Relaxed structures from a DFT study of SiH3(NMe2) adsorbed on amorphous Si3N4 with 4.3 NH2 and 4.3 NH per nm²

They can include metastable forms and reference structures, such as a clean host or a free molecule. Learned potentials proposed many of the starting structures, and made any amorphous part.

A slab (C2H37N47Si32), relaxed in r2SCAN+rVV10 with the first 39 atoms held:
118
Lattice="10.7284 0 0 0.5929 10.8538 0 0 0 30" pbc="T T F"
H 2.188 4.547 5
H 5.754 2.33 5.18
H 10.494 4.261 5.169
H 3.997 7.335 5.398
H 6.981 8.052 5.417
H 3.483 2.948 5.589
H 6.258 10.457 5.727
H 5.228 4.859 5.786
Si 1.007 4.577 5.898
H 1.956 8.568 6.009
H 10.335 1.802 6.179
N 3.734 6.919 6.282
Si 5.192 1.868 6.478
N 3.711 2.662 6.536
N 8.811 6.255 6.483
H 2.967 10.382 6.474
N 5.474 0.144 6.553
H 8.732 0.884 6.606
H 11.187 8.916 6.608
N 0.959 6.191 6.706
Si 7.428 7.49 6.714
N 8.138 0.096 6.828
Si 4.791 5.75 6.882
Si 2.231 7.385 6.867
N 10.335 8.554 7.019
N 1.193 3.546 7.276
Si 10.277 6.88 7.401
N 3.258 10.443 7.433
Si 10.619 2.415 7.501
N 6.178 6.616 7.522
Si 6.697 0.455 7.707
N 6.376 2.136 7.84
Si 2.889 3.427 7.774
Si 9.291 9.658 7.783
Si 8.696 4.95 7.914
N 7.897 8.588 7.904
N 9.094 3.269 7.985
N 3.942 4.813 8.137
N 2.371 7.853 8.543
Si 2.265 0.795 8.616
N 0.544 1.141 8.56
Si 3.487 9.26 8.631
Si 7.495 3.03 8.838
N 9.798 5.966 8.787
N 7.275 4.743 8.894
N 3.077 2.265 9.001
N 4.981 8.624 8.996
Si 6.638 8.92 9.04
Si 6.425 6.203 9.22
N 7.105 10.532 9.341
N 9.65 10.532 9.306
Si 3.924 5.093 9.822
N 3.431 10.56 9.807
Si 10.529 0.272 9.894
Si 1.971 7.07 10.104
N 7.021 7.599 10.116
N 5.012 6.28 10.248
N 2.306 5.345 10.29
Si 10.03 5.748 10.448
N 7.786 2.458 10.457
Si 8.433 10.337 10.5
Si 3.66 2.448 10.622
N 4.654 3.785 10.587
Si 4.714 7.944 10.618
N 0.97 9.685 10.603
N 10.522 4.113 10.815
N 0.389 7.047 10.763
N 3.04 8.003 11.129
N 4.741 1.264 11.239
N 10.486 1.362 11.267
Si 9.428 2.774 11.272
N 8.977 8.862 11.34
Si 4.378 10.704 11.267
Si 1.452 4.258 11.384
Si 10.647 8.577 11.411
Si 6.451 1.762 11.54
H 5.08 4.05 11.465
N 8.722 6.03 11.516
N 2.235 2.71 11.593
Si 7.924 7.524 11.556
N 5.248 9.275 11.602
Si 2.148 9.371 11.834
N 7.387 0.378 11.889
Si 1.272 1.405 12.227
H 8.586 5.329 12.238
N 2.94 10.839 12.314
H 5.85 9.141 12.41
H 7.874 10.672 12.722
N 6.216 2.786 12.89
N 8.994 3.219 12.895
N 0.862 8.814 12.869
N 1.488 4.961 12.984
H 6.832 3.553 13.107
H 0.932 5.804 13.076
N 7.117 7.752 13.062
H 5.295 2.875 13.288
H 4.215 4.815 13.314
H 8.471 2.515 13.404
H 9.837 3.402 13.431
H 6.429 7.109 13.458
H 0.986 8.13 13.602
H 1.198 4.293 13.693
N 0.782 1.845 13.831
H 3.092 7.022 13.795
H 7.741 8.055 13.799
H 10.729 1.296 14.172
Si 3.727 5.794 14.307
H 1.536 1.751 14.501
N 5.205 6.4 15.031
H 6.102 4.502 15.091
H 4.521 8.37 15.246
H 2.896 5.117 15.348
C 6.104 5.442 15.647
H 7.133 5.824 15.653
C 5.159 7.652 15.765
H 6.163 8.087 15.838
H 5.83 5.215 16.689
H 4.782 7.529 16.793

A slab (C2H37N47Si32), relaxed in r2SCAN+rVV10 with the first 39 atoms held:
118
Lattice="10.7284 0 0 0.5929 10.8538 0 0 0 30" pbc="T T F"
H 2.188 4.547 5
H 5.754 2.33 5.18
H 10.494 4.261 5.169
H 3.997 7.335 5.398
H 6.981 8.052 5.417
H 3.483 2.948 5.589
H 6.258 10.457 5.727
H 5.228 4.859 5.786
Si 1.007 4.577 5.898
H 1.956 8.568 6.009
H 10.335 1.802 6.179
N 3.734 6.919 6.282
Si 5.192 1.868 6.478
N 3.711 2.662 6.536
N 8.811 6.255 6.483
H 2.967 10.382 6.474
N 5.474 0.144 6.553
H 8.732 0.884 6.606
H 11.187 8.916 6.608
N 0.959 6.191 6.706
Si 7.428 7.49 6.714
N 8.138 0.096 6.828
Si 4.791 5.75 6.882
Si 2.231 7.385 6.867
N 10.335 8.554 7.019
N 1.193 3.546 7.276
Si 10.277 6.88 7.401
N 3.258 10.443 7.433
Si 10.619 2.415 7.501
N 6.178 6.616 7.522
Si 6.697 0.455 7.707
N 6.376 2.136 7.84
Si 2.889 3.427 7.774
Si 9.291 9.658 7.783
Si 8.696 4.95 7.914
N 7.897 8.588 7.904
N 9.094 3.269 7.985
N 3.942 4.813 8.137
N 2.371 7.853 8.543
Si 2.265 0.795 8.616
N 0.545 1.142 8.561
Si 3.487 9.26 8.632
Si 7.495 3.03 8.838
N 9.799 5.966 8.787
N 7.275 4.743 8.894
N 3.077 2.264 9
N 4.981 8.624 8.996
Si 6.638 8.92 9.039
Si 6.425 6.203 9.22
N 7.105 10.532 9.341
N 9.65 10.532 9.306
Si 3.925 5.092 9.822
N 3.431 10.561 9.808
Si 10.529 0.272 9.894
Si 1.971 7.07 10.104
N 7.021 7.599 10.116
N 5.012 6.28 10.248
N 2.307 5.345 10.292
Si 10.031 5.748 10.447
N 7.786 2.457 10.457
Si 8.434 10.336 10.5
Si 3.661 2.447 10.621
N 4.655 3.784 10.585
Si 4.715 7.945 10.618
N 0.971 9.686 10.603
N 10.523 4.112 10.814
N 0.389 7.046 10.763
N 3.04 8.004 11.128
N 4.742 1.265 11.239
N 10.486 1.362 11.268
Si 9.428 2.774 11.272
N 8.978 8.861 11.339
Si 4.378 10.704 11.268
Si 1.452 4.257 11.383
Si 10.648 8.576 11.411
Si 6.451 1.762 11.541
H 5.08 4.049 11.465
N 8.723 6.03 11.515
N 2.235 2.71 11.592
Si 7.925 7.524 11.556
N 5.248 9.275 11.604
Si 2.148 9.371 11.834
N 7.387 0.378 11.889
Si 1.272 1.405 12.227
H 8.584 5.328 12.236
N 2.94 10.839 12.315
H 5.854 9.143 12.409
H 7.874 10.671 12.722
N 6.218 2.787 12.89
N 8.994 3.221 12.895
N 0.863 8.812 12.869
N 1.483 4.956 12.986
H 6.83 3.559 13.1
H 0.923 5.796 13.077
N 7.117 7.75 13.061
H 5.298 2.874 13.291
H 4.195 4.79 13.301
H 8.469 2.519 13.404
H 9.836 3.403 13.431
H 6.428 7.105 13.453
H 0.988 8.128 13.601
H 1.188 4.284 13.689
N 0.783 1.848 13.83
H 3.076 7.006 13.781
H 7.738 8.053 13.799
H 10.731 1.302 14.174
Si 3.708 5.775 14.289
H 1.539 1.756 14.5
N 5.191 6.384 15.003
H 6.082 4.484 15.078
H 4.511 8.356 15.21
H 2.888 5.104 15.342
C 6.085 5.426 15.629
H 7.115 5.804 15.638
C 5.141 7.636 15.736
H 6.146 8.069 15.82
H 5.804 5.205 16.671
H 4.753 7.516 16.76

A slab (C2H37N47Si32), relaxed in r2SCAN+rVV10 with the first 39 atoms held:
118
Lattice="10.7284 0 0 0.5929 10.8538 0 0 0 30" pbc="T T F"
H 2.188 4.547 5
H 5.754 2.33 5.18
H 10.494 4.261 5.169
H 3.997 7.335 5.398
H 6.981 8.052 5.417
H 3.483 2.948 5.589
H 6.258 10.457 5.727
H 5.228 4.859 5.786
Si 1.007 4.577 5.898
H 1.956 8.568 6.009
H 10.335 1.802 6.179
N 3.734 6.919 6.282
Si 5.192 1.868 6.478
N 3.711 2.662 6.536
N 8.811 6.255 6.483
H 2.967 10.382 6.474
N 5.474 0.144 6.553
H 8.732 0.884 6.606
H 11.187 8.916 6.608
N 0.959 6.191 6.706
Si 7.428 7.49 6.714
N 8.138 0.096 6.828
Si 4.791 5.75 6.882
Si 2.231 7.385 6.867
N 10.335 8.554 7.019
N 1.193 3.546 7.276
Si 10.277 6.88 7.401
N 3.258 10.443 7.433
Si 10.619 2.415 7.501
N 6.178 6.616 7.522
Si 6.697 0.455 7.707
N 6.376 2.136 7.84
Si 2.889 3.427 7.774
Si 9.291 9.658 7.783
Si 8.696 4.95 7.914
N 7.897 8.588 7.904
N 9.094 3.269 7.985
N 3.942 4.813 8.137
N 2.371 7.853 8.543
Si 2.266 0.795 8.616
N 0.545 1.142 8.561
Si 3.486 9.26 8.632
Si 7.495 3.03 8.838
N 9.798 5.966 8.787
N 7.276 4.743 8.894
N 3.077 2.264 9
N 4.981 8.624 8.995
Si 6.638 8.92 9.039
Si 6.425 6.203 9.22
N 7.105 10.532 9.341
N 9.65 10.533 9.306
Si 3.925 5.092 9.822
N 3.432 10.561 9.807
Si 10.53 0.273 9.894
Si 1.972 7.07 10.104
N 7.02 7.6 10.116
N 5.012 6.28 10.248
N 2.307 5.345 10.291
Si 10.031 5.748 10.447
N 7.786 2.458 10.457
Si 8.434 10.337 10.5
Si 3.66 2.447 10.622
N 4.654 3.784 10.586
Si 4.715 7.945 10.618
N 0.971 9.686 10.602
N 10.522 4.113 10.814
N 0.389 7.046 10.763
N 3.04 8.004 11.128
N 4.741 1.265 11.24
N 10.486 1.362 11.268
Si 9.428 2.774 11.272
N 8.978 8.862 11.337
Si 4.377 10.704 11.268
Si 1.452 4.257 11.383
Si 10.648 8.577 11.41
Si 6.451 1.762 11.541
H 5.079 4.049 11.466
N 8.723 6.031 11.516
N 2.235 2.71 11.592
Si 7.925 7.525 11.555
N 5.247 9.275 11.604
Si 2.148 9.371 11.834
N 7.387 0.378 11.889
Si 1.272 1.405 12.227
H 8.583 5.329 12.236
N 2.94 10.84 12.315
H 5.859 9.145 12.405
H 7.874 10.671 12.722
N 6.217 2.788 12.89
N 8.994 3.222 12.895
N 0.862 8.813 12.869
N 1.483 4.955 12.986
H 6.83 3.56 13.101
H 0.92 5.793 13.08
N 7.119 7.755 13.061
H 5.298 2.874 13.292
H 4.2 4.801 13.307
H 8.469 2.521 13.405
H 9.835 3.407 13.431
H 6.423 7.118 13.453
H 0.988 8.128 13.6
H 1.193 4.281 13.689
N 0.783 1.847 13.831
H 3.067 7.013 13.773
H 7.743 8.052 13.799
H 10.728 1.302 14.172
Si 3.706 5.789 14.289
H 1.537 1.751 14.501
N 5.183 6.413 15.003
H 6.093 4.522 15.087
H 4.482 8.379 15.199
H 2.887 5.118 15.344
C 6.085 5.467 15.634
H 7.111 5.856 15.642
C 5.122 7.67 15.728
H 6.122 8.114 15.805
H 5.806 5.248 16.677
H 4.738 7.553 16.754

A slab (C2H37N47Si32), relaxed in r2SCAN+rVV10 with the first 39 atoms held:
118
Lattice="10.7284 0 0 0.5929 10.8538 0 0 0 30" pbc="T T F"
H 2.188 4.547 5
H 5.754 2.33 5.18
H 10.494 4.261 5.169
H 3.997 7.335 5.398
H 6.981 8.052 5.417
H 3.483 2.948 5.589
H 6.258 10.457 5.727
H 5.228 4.859 5.786
Si 1.007 4.577 5.898
H 1.956 8.568 6.009
H 10.335 1.802 6.179
N 3.734 6.919 6.282
Si 5.192 1.868 6.478
N 3.711 2.662 6.536
N 8.811 6.255 6.483
H 2.967 10.382 6.474
N 5.474 0.144 6.553
H 8.732 0.884 6.606
H 11.187 8.916 6.608
N 0.959 6.191 6.706
Si 7.428 7.49 6.714
N 8.138 0.096 6.828
Si 4.791 5.75 6.882
Si 2.231 7.385 6.867
N 10.335 8.554 7.019
N 1.193 3.546 7.276
Si 10.277 6.88 7.401
N 3.258 10.443 7.433
Si 10.619 2.415 7.501
N 6.178 6.616 7.522
Si 6.697 0.455 7.707
N 6.376 2.136 7.84
Si 2.889 3.427 7.774
Si 9.291 9.658 7.783
Si 8.696 4.95 7.914
N 7.897 8.588 7.904
N 9.094 3.269 7.985
N 3.942 4.813 8.137
N 2.371 7.853 8.543
Si 2.263 0.795 8.616
N 0.541 1.139 8.563
Si 3.486 9.261 8.63
Si 7.495 3.03 8.838
N 9.801 5.962 8.787
N 7.274 4.742 8.892
N 3.079 2.261 8.996
N 4.981 8.627 8.997
Si 6.638 8.919 9.039
Si 6.424 6.201 9.216
N 7.103 10.532 9.344
N 9.646 10.524 9.313
Si 3.92 5.095 9.823
N 3.426 10.559 9.809
Si 10.526 0.269 9.898
Si 1.966 7.069 10.101
N 7.03 7.595 10.106
N 5.012 6.283 10.24
N 2.296 5.346 10.275
Si 10.037 5.742 10.448
N 7.783 2.46 10.459
Si 8.428 10.341 10.508
Si 3.653 2.448 10.621
N 4.636 3.79 10.597
Si 4.707 7.942 10.615
N 0.964 9.685 10.616
N 10.523 4.108 10.818
N 11.11 7.053 10.755
N 3.037 7.995 11.137
N 4.739 1.267 11.242
N 10.477 1.355 11.272
Si 9.43 2.773 11.272
Si 4.375 10.705 11.266
Si 1.458 4.258 11.386
Si 10.642 8.573 11.423
N 8.966 8.866 11.367
Si 6.446 1.776 11.543
H 5.077 4.024 11.481
N 8.725 6.024 11.511
Si 7.927 7.514 11.543
N 2.221 2.695 11.577
N 5.252 9.275 11.597
Si 2.145 9.364 11.839
N 7.381 0.389 11.897
Si 1.268 1.399 12.225
H 8.585 5.328 12.235
N 2.94 10.832 12.318
H 5.834 9.134 12.415
H 7.861 10.675 12.725
N 6.185 2.859 12.843
N 9.002 3.2 12.906
N 0.868 8.79 12.88
N 1.562 4.963 12.954
H 4.431 5.829 12.992
N 7.068 7.672 13.045
H 1.287 5.927 13.076
H 6.906 3.46 13.21
H 6.461 6.906 13.313
H 8.563 2.44 13.414
H 5.379 2.748 13.436
H 9.848 3.433 13.418
H 1.02 8.07 13.574
H 1.256 4.388 13.728
N 0.79 1.841 13.833
H 7.673 7.881 13.83
H 4.156 8.407 14.029
H 10.755 1.279 14.19
Si 4.145 5.66 14.435
H 1.559 1.762 14.489
H 3.637 4.314 14.787
N 3.074 6.893 15.003
C 3.594 8.251 14.953
H 2.773 8.976 14.961
H 5.482 5.788 15.12
H 4.259 8.483 15.801
H 1.854 5.632 16.15
C 2.251 6.648 16.172
H 1.402 7.342 16.185
H 2.796 6.782 17.12
